Relaxed point defects in NbCu3Te4 (P-43m)

Each is one defect in a periodic cell, named by the atoms that it adds and removes. Nearby atoms may have rearranged, and its site needn't be the most stable one. Unless it was free, the lattice is the bulk crystal's, which may come from another functional.

One Cu vacancy (Cu23Nb8Te32), relaxed in r2SCAN+rVV10:
63
Lattice="11.8108 0 0 0 11.8108 0 11.8108 11.8108 11.8108" pbc="T T T"
Nb 0.006 0 0
Nb 5.9 0 0
Cu 8.858 0 0
Cu 11.806 2.942 0.023
Cu 2.953 5.905 0
Nb 5.912 5.905 0
Cu 8.858 5.905 0
Nb 11.804 5.905 0
Cu 5.91 8.869 0.023
Te 1.535 1.503 1.503
Te 7.437 1.535 1.535
Te 4.381 4.369 1.522
Te 10.278 4.381 1.538
Te 1.524 7.442 1.522
Te 7.438 7.43 1.538
Te 4.37 10.308 1.503
Te 10.279 10.276 1.535
Cu 5.91 11.788 2.942
Cu 11.806 11.834 2.942
Cu 5.901 5.904 2.953
Cu 11.815 5.907 2.953
Te 7.432 4.376 4.376
Te 13.344 4.372 4.372
Te 4.372 7.439 4.372
Te 10.284 7.435 4.376
Te 7.438 10.272 4.381
Te 13.335 10.288 4.369
Te 4.381 13.333 4.369
Te 10.278 13.349 4.381
Cu 8.858 5.905 5.905
Nb 11.818 5.905 5.905
Cu 14.764 5.905 5.905
Nb 17.709 5.905 5.905
Cu 11.815 8.858 5.904
Cu 17.712 8.858 5.907
Nb 5.912 11.811 5.905
Cu 8.858 11.811 5.905
Nb 11.804 11.811 5.905
Cu 14.764 11.811 5.905
Cu 11.815 14.764 5.907
Cu 17.712 14.764 5.904
Te 13.344 7.439 7.439
Te 19.243 7.435 7.435
Te 10.278 10.272 7.43
Te 16.192 10.288 7.442
Te 7.438 13.349 7.43
Te 13.335 13.333 7.442
Te 10.284 16.186 7.435
Te 16.183 16.182 7.439
Cu 11.806 11.788 8.869
Cu 17.721 11.834 8.869
Cu 11.815 17.714 8.858
Cu 17.712 17.718 8.858
Te 13.346 10.308 10.308
Te 19.248 10.276 10.276
Te 10.279 13.346 10.276
Te 16.181 13.314 10.308
Te 13.335 16.18 10.288
Te 19.249 16.192 10.272
Te 10.278 19.241 10.272
Te 16.192 19.252 10.288
Cu 17.721 14.753 11.788
Cu 11.806 20.68 11.788
